Relaxed surfaces of TaNi7P2 (I4/mmm)

Miller indices refer to the conventional cell with roughly a = 3.7 Å, c = 17.8 Å. A slab's termination, or an adsorbate's site, needn't be the most stable one. Unless it was free, the lattice is the bulk crystal's, which may come from another functional.

A (001) slab (14 Ni, 4 P and 2 Ta atoms), relaxed in RPBE with the first 11 atoms held:
20
Lattice="5.2904 0 0 0 5.2904 0 0 0 23.8377" pbc="T T F"
P 0 0 6.295
Ni 1.299 1.299 7.533
Ni 3.991 1.299 7.533
Ni 1.299 3.992 7.533
Ni 3.991 3.992 7.533
P 2.645 0 8.795
P 0 2.645 8.795
Ni 1.323 1.323 10.127
Ni 3.968 1.323 10.127
Ni 1.323 3.968 10.127
Ni 3.968 3.968 10.127
Ni 0 2.645 11.915
Ta 0 0 12.023
Ni 2.645 0 11.982
Ta 2.645 2.645 12.022
Ni 1.328 1.319 13.764
Ni 3.962 1.319 13.764
Ni 1.328 3.971 13.764
Ni 3.962 3.971 13.764
P 0 2.645 14.977

A (001) slab (14 Ni, 4 P and 2 Ta atoms), relaxed in RPBE with the first 13 atoms held:
20
Lattice="5.2904 0 0 0 5.2904 0 0 0 23.8377" pbc="T T F"
P 0 2.645 6.408
Ni 1.336 1.312 7.604
Ni 3.955 1.312 7.604
Ni 1.336 3.979 7.604
Ni 3.955 3.979 7.604
Ta 0 0 9.372
Ni 2.645 0 9.372
Ni 0 2.645 9.372
Ta 2.645 2.645 9.372
Ni 1.323 1.323 11.211
Ni 3.968 1.323 11.211
Ni 1.323 3.968 11.211
Ni 3.968 3.968 11.211
P 2.645 0 12.584
P 0 2.645 12.593
Ni 1.299 1.297 13.83
Ni 3.991 1.297 13.83
Ni 1.299 3.993 13.83
Ni 3.991 3.993 13.83
P 0 0 15.074

A (001) slab with H added as an adsorbate (1 H, 14 Ni, 4 P and 2 Ta atoms), relaxed in RPBE with the first 13 atoms held:
21
Lattice="5.2904 0 0 0 5.2904 0 0 0 23.8377" pbc="T T F"
P 0 2.645 6.408
Ni 1.336 1.312 7.604
Ni 3.955 1.312 7.604
Ni 1.336 3.979 7.604
Ni 3.955 3.979 7.604
Ta 0 0 9.372
Ni 2.645 0 9.372
Ni 0 2.645 9.372
Ta 2.645 2.645 9.372
Ni 1.323 1.323 11.211
Ni 3.968 1.323 11.211
Ni 1.323 3.968 11.211
Ni 3.968 3.968 11.211
P 2.645 0 12.57
P 0 2.645 12.578
Ni 1.34 1.339 13.866
Ni 3.95 1.339 13.866
Ni 1.34 3.952 13.866
Ni 3.95 3.952 13.866
H 2.645 2.645 14.336
P 0 0 14.99

A (001) slab with H added as an adsorbate (1 H, 14 Ni, 4 P and 2 Ta atoms), relaxed in RPBE with the first 13 atoms held:
21
Lattice="5.2904 0 0 0 5.2904 0 0 0 23.8377" pbc="T T F"
P 0 2.645 6.408
Ni 1.336 1.312 7.604
Ni 3.955 1.312 7.604
Ni 1.336 3.979 7.604
Ni 3.955 3.979 7.604
Ta 0 0 9.372
Ni 2.645 0 9.372
Ni 0 2.645 9.372
Ta 2.645 2.645 9.372
Ni 1.323 1.323 11.211
Ni 3.968 1.323 11.211
Ni 1.323 3.968 11.211
Ni 3.968 3.968 11.211
P 2.645 0 12.578
P 0 2.645 12.587
Ni 1.287 1.285 13.83
Ni 4.003 1.285 13.83
Ni 1.287 4.006 13.829
Ni 4.003 4.006 13.829
P 0 0 15.116
H 0 0.001 16.551

A (001) slab with S added as an adsorbate (14 Ni, 4 P, 1 S and 2 Ta atoms), relaxed in RPBE with the first 13 atoms held:
21
Lattice="5.2904 0 0 0 5.2904 0 0 0 23.8377" pbc="T T F"
P 0 2.645 6.408
Ni 1.336 1.312 7.604
Ni 3.955 1.312 7.604
Ni 1.336 3.979 7.604
Ni 3.955 3.979 7.604
Ta 0 0 9.372
Ni 2.645 0 9.372
Ni 0 2.645 9.372
Ta 2.645 2.645 9.372
Ni 1.323 1.323 11.211
Ni 3.968 1.323 11.211
Ni 1.323 3.968 11.211
Ni 3.968 3.968 11.211
P 2.645 0 12.558
P 0 2.645 12.565
Ni 1.345 1.343 13.875
Ni 3.946 1.343 13.875
Ni 1.344 3.947 13.875
Ni 3.946 3.947 13.875
P 0 0 15.027
S 2.645 2.645 15.239

A (001) slab with S added as an adsorbate (14 Ni, 4 P, 1 S and 2 Ta atoms), relaxed in RPBE with the first 11 atoms held:
21
Lattice="5.2904 0 0 0 5.2904 0 0 0 23.8377" pbc="T T F"
P 0 0 6.295
Ni 1.299 1.299 7.533
Ni 3.991 1.299 7.533
Ni 1.299 3.992 7.533
Ni 3.991 3.992 7.533
P 2.645 0 8.795
P 0 2.645 8.795
Ni 1.323 1.323 10.127
Ni 3.968 1.323 10.127
Ni 1.323 3.968 10.127
Ni 3.968 3.968 10.127
Ni 2.645 0 11.888
Ta 0 0 11.979
Ni 0 2.645 12.039
Ta 2.645 2.645 11.98
Ni 1.354 1.292 13.786
Ni 3.937 1.292 13.786
Ni 1.354 3.998 13.786
Ni 3.937 3.998 13.786
P 0 2.645 14.94
S 2.645 0 15.099

A (001) slab (28 Ni, 8 P and 4 Ta atoms), relaxed in r2SCAN with the first 20 atoms held:
40
Lattice="5.1962 0 0 0 5.1962 0 0 0 32.4657" pbc="T T F"
Ta 0 0 13.119
Ni 2.598 0 13.119
Ni 0 2.598 13.119
Ta 2.598 2.598 13.119
Ni 1.299 1.299 14.926
Ni 3.897 1.299 14.926
Ni 1.299 3.897 14.926
Ni 3.897 3.897 14.926
P 2.598 0 16.233
P 0 2.598 16.233
Ni 1.299 1.299 17.51
Ni 3.897 1.299 17.51
Ni 1.299 3.897 17.51
Ni 3.897 3.897 17.51
P 0 0 18.787
P 2.598 2.598 18.787
Ni 1.299 1.299 20.094
Ni 3.897 1.299 20.094
Ni 1.299 3.897 20.094
Ni 3.897 3.897 20.094
P 0 0 7.505
Ni 1.276 1.276 8.734
Ni 3.921 1.276 8.734
Ni 1.276 3.921 8.734
Ni 3.921 3.921 8.734
P 2.598 0 9.939
P 0 2.598 9.939
Ni 1.298 1.298 11.313
Ni 3.898 1.298 11.313
Ni 1.298 3.898 11.313
Ni 3.898 3.898 11.313
Ni 0 0 21.917
Ta 2.598 0 21.947
Ta 0 2.598 21.947
Ni 2.598 2.598 21.853
Ni 1.293 1.293 23.658
Ni 3.903 1.293 23.658
Ni 1.293 3.903 23.658
Ni 3.903 3.903 23.658
P 2.598 2.598 24.846

A (001) slab (28 Ni, 8 P and 4 Ta atoms), relaxed in r2SCAN with the first 20 atoms held:
40
Lattice="5.1962 0 0 0 5.1962 0 0 0 31.1884" pbc="T T F"
Ni 0 0 11.841
Ta 2.598 0 11.841
Ta 0 2.598 11.841
Ni 2.598 2.598 11.841
Ni 1.299 1.299 13.649
Ni 3.897 1.299 13.649
Ni 1.299 3.897 13.649
Ni 3.897 3.897 13.649
P 0 0 14.956
P 2.598 2.598 14.956
Ni 1.299 1.299 16.233
Ni 3.897 1.299 16.233
Ni 1.299 3.897 16.233
Ni 3.897 3.897 16.233
P 2.598 0 17.51
P 0 2.598 17.51
Ni 1.299 1.299 18.817
Ni 3.897 1.299 18.817
Ni 1.299 3.897 18.817
Ni 3.897 3.897 18.817
Ni 3.461 0.863 7.666
Ni 0.863 1.735 7.666
Ni 4.334 3.461 7.666
Ni 1.735 4.334 7.666
P 0 0 8.575
P 2.598 2.598 8.575
Ni 1.325 1.273 10.056
Ni 3.923 1.325 10.056
Ni 1.273 3.871 10.056
Ni 3.871 3.923 10.056
Ta 0 0 20.631
Ni 2.598 0 20.604
Ni 0 2.598 20.604
Ta 2.598 2.598 20.631
Ni 1.299 1.299 22.414
Ni 3.897 1.299 22.414
Ni 1.299 3.897 22.414
Ni 3.897 3.897 22.414
P 2.598 0 23.635
P 0 2.598 23.635

A (116) slab (42 Ni, 12 P and 6 Ta atoms), relaxed in r2SCAN:
60
Lattice="5.1962 0 0 0 11.7427 0 0 0 25.0722" pbc="T T F"
Ni 1.314 0.904 7.52
Ni 3.882 0.904 7.52
P 2.598 10.827 7.504
Ni 0 3.048 7.748
P 2.598 7.032 7.713
Ta 2.598 2.998 7.78
Ni 1.428 8.953 7.831
Ni 3.768 8.953 7.831
Ni 1.358 5.209 7.978
Ni 3.839 5.209 7.978
P 0 9.049 9.446
Ni 1.302 10.91 9.409
Ni 3.895 10.91 9.409
Ta 0 1.399 9.576
Ni 1.296 7.203 9.59
Ni 3.9 7.203 9.59
Ni 2.598 1.357 9.709
P 0 5.364 9.683
Ni 1.322 3.558 9.908
Ni 3.874 3.558 9.908
Ni 1.293 9.182 11.304
Ni 3.903 9.182 11.304
P 2.598 7.349 11.412
Ni 1.294 5.528 11.54
Ni 3.902 5.528 11.54
Ni 0 11.408 11.577
Ta 2.598 11.384 11.583
P 2.598 3.701 11.726
Ni 1.299 1.865 11.843
Ni 3.897 1.865 11.843
Ni 1.299 7.495 13.229
Ni 3.897 7.495 13.229
P 0 5.659 13.346
Ni 1.304 3.832 13.532
Ni 3.892 3.832 13.532
Ta 0 9.719 13.489
Ni 2.598 9.694 13.496
P 0 2.011 13.66
Ni 1.305 0.178 13.768
Ni 3.891 0.178 13.768
Ni 1.276 5.802 15.164
Ni 3.92 5.802 15.164
P 2.598 3.997 15.389
Ni 0 8.003 15.364
Ni 1.302 2.157 15.482
Ni 3.894 2.157 15.482
Ta 2.598 7.961 15.496
P 2.598 0.311 15.626
Ni 1.296 10.192 15.664
Ni 3.9 10.192 15.664
Ni 1.241 4.151 17.094
Ni 3.956 4.151 17.094
Ni 1.17 0.407 17.241
Ni 4.026 0.407 17.241
Ni 2.598 6.312 17.324
Ta 0 6.362 17.292
P 0 2.328 17.359
Ni 1.284 8.456 17.552
Ni 3.912 8.456 17.552
P 0 10.276 17.568

A (118) slab (49 Ni, 14 P and 7 Ta atoms), relaxed in r2SCAN:
70
Lattice="5.1962 0 0 2.5981 13.6067 0 0 0 26.6392" pbc="T T F"
P 2.62 5.671 7.724
Ni 3.921 7.443 7.87
Ni 6.491 7.429 7.871
Ta 2.605 9.488 8.388
Ni 5.206 9.548 8.351
Ni 2.771 3.653 8.681
P 2.622 13.447 8.849
Ni 3.861 11.638 8.869
Ni 6.551 11.641 8.874
Ni 1.194 1.762 9.144
P 5.098 3.571 9.144
Ni 3.985 1.644 9.174
Ni 1.241 5.449 9.484
Ni 3.963 5.537 9.544
Ta 5.217 7.674 9.971
Ni 2.606 7.601 10.073
Ni 3.882 9.756 10.569
Ni 6.533 9.763 10.571
P 5.198 11.572 10.597
Ni 3.897 13.411 10.731
P 2.588 1.641 10.813
Ni 6.506 13.374 10.76
Ni 1.273 3.494 11.06
Ni 3.892 3.495 11.09
Ta 2.584 5.632 11.687
Ni 5.197 5.67 11.75
Ni 3.891 7.795 12.26
Ni 6.506 7.803 12.262
P 2.61 9.636 12.39
Ni 3.899 11.48 12.444
Ni 6.496 11.467 12.458
P 2.603 13.308 12.578
Ni 1.31 1.535 12.695
Ni 3.884 1.527 12.696
Ni 2.598 3.685 13.32
Ta 5.196 3.685 13.32
Ni 1.312 5.842 13.943
Ni 3.886 5.835 13.945
P 5.191 7.668 14.061
Ni 3.895 9.497 14.195
Ni 6.494 9.51 14.182
P 5.185 11.34 14.25
Ni 3.903 13.182 14.379
Ni 6.485 13.173 14.377
Ni 5.196 1.7 14.889
Ta 2.613 1.738 14.952
Ni 1.304 3.875 15.549
Ni 3.923 3.875 15.579
P 2.608 5.729 15.826
Ni 3.897 7.566 15.908
Ni 6.485 7.603 15.879
P 2.597 9.405 16.042
Ni 3.912 11.22 16.07
Ni 6.457 11.213 16.068
Ni 5.188 13.376 16.566
Ta 2.577 13.302 16.668
Ni 1.234 1.832 17.095
Ni 3.955 1.921 17.155
P 5.295 3.799 17.495
Ni 4.002 5.608 17.495
Ni 1.212 5.725 17.465
P 5.173 7.529 17.79
Ni 3.933 9.338 17.77
Ni 6.44 9.335 17.765
Ni 2.426 3.717 17.958
Ni 2.588 11.429 18.288
Ta 5.189 11.489 18.252
Ni 3.873 13.534 18.769
Ni 6.5 13.547 18.768
P 2.576 1.698 18.915

A (103) slab (56 Ni, 16 P and 8 Ta atoms), relaxed in r2SCAN:
80
Lattice="3.6743 0 0 0 20.7378 0 0 0 27.349" pbc="T T F"
Ni 0 7.334 7.714
Ni 0 4.906 8.181
Ni 1.837 15.273 8.239
Ni 1.837 1.739 8.486
Ni 0 12.109 8.462
Ni 1.837 8.854 8.658
Ni 0 19.229 8.713
P 0 2.838 8.869
P 1.837 13.177 8.875
Ta 1.837 6.377 9.007
P 0 9.943 8.981
Ta 0 16.759 8.978
P 1.837 20.327 9.051
Ni 1.837 3.914 9.641
Ni 0 14.295 9.632
Ni 0 0.755 9.736
Ni 1.837 11.105 9.716
Ni 1.837 18.269 10.003
Ni 0 7.912 10.088
Ni 1.837 15.835 10.625
Ni 0 5.429 10.683
Ni 1.837 13.326 11.134
Ni 0 2.944 11.152
Ni 0 10.177 11.251
Ni 1.837 20.552 11.284
Ni 0 17.371 11.511
Ni 1.837 6.98 11.583
P 0 0.877 11.992
P 1.837 11.245 11.963
Ta 0 14.878 12.134
Ta 1.837 4.496 12.153
P 0 8.119 12.247
P 1.837 18.492 12.225
Ni 1.837 1.99 12.704
Ni 0 12.367 12.671
Ni 1.837 9.214 12.874
Ni 0 19.577 12.88
Ni 0 6.032 13.14
Ni 1.837 16.417 13.102
Ni 0 3.525 13.69
Ni 1.837 13.91 13.659
Ni 0 1.018 14.247
Ni 1.837 11.403 14.209
Ni 0 8.222 14.476
Ni 1.837 18.596 14.469
Ni 0 15.446 14.646
Ni 1.837 5.069 14.678
P 1.837 9.317 15.102
P 0 19.681 15.124
Ta 1.837 2.558 15.215
Ta 0 12.94 15.196
P 0 6.191 15.386
P 1.837 16.559 15.357
Ni 1.837 0.065 15.838
Ni 0 10.455 15.766
Ni 1.837 7.258 16.098
Ni 0 17.621 16.065
Ni 0 4.11 16.215
Ni 1.837 14.492 16.197
Ni 0 1.6 16.724
Ni 1.837 12.007 16.666
Ni 1.837 9.524 17.261
Ni 0 19.904 17.346
Ni 0 6.331 17.633
Ni 1.837 16.68 17.613
Ni 1.837 3.141 17.717
Ni 0 13.522 17.708
Ta 0 11.058 18.342
P 0 17.846 18.298
Ta 1.837 0.677 18.371
P 1.837 7.493 18.368
P 0 4.259 18.474
P 1.837 14.598 18.48
Ni 1.837 18.945 18.636
Ni 0 8.581 18.691
Ni 1.837 5.327 18.887
Ni 0 15.696 18.863
Ni 0 2.163 19.11
Ni 1.837 12.53 19.168
Ni 1.837 10.102 19.635
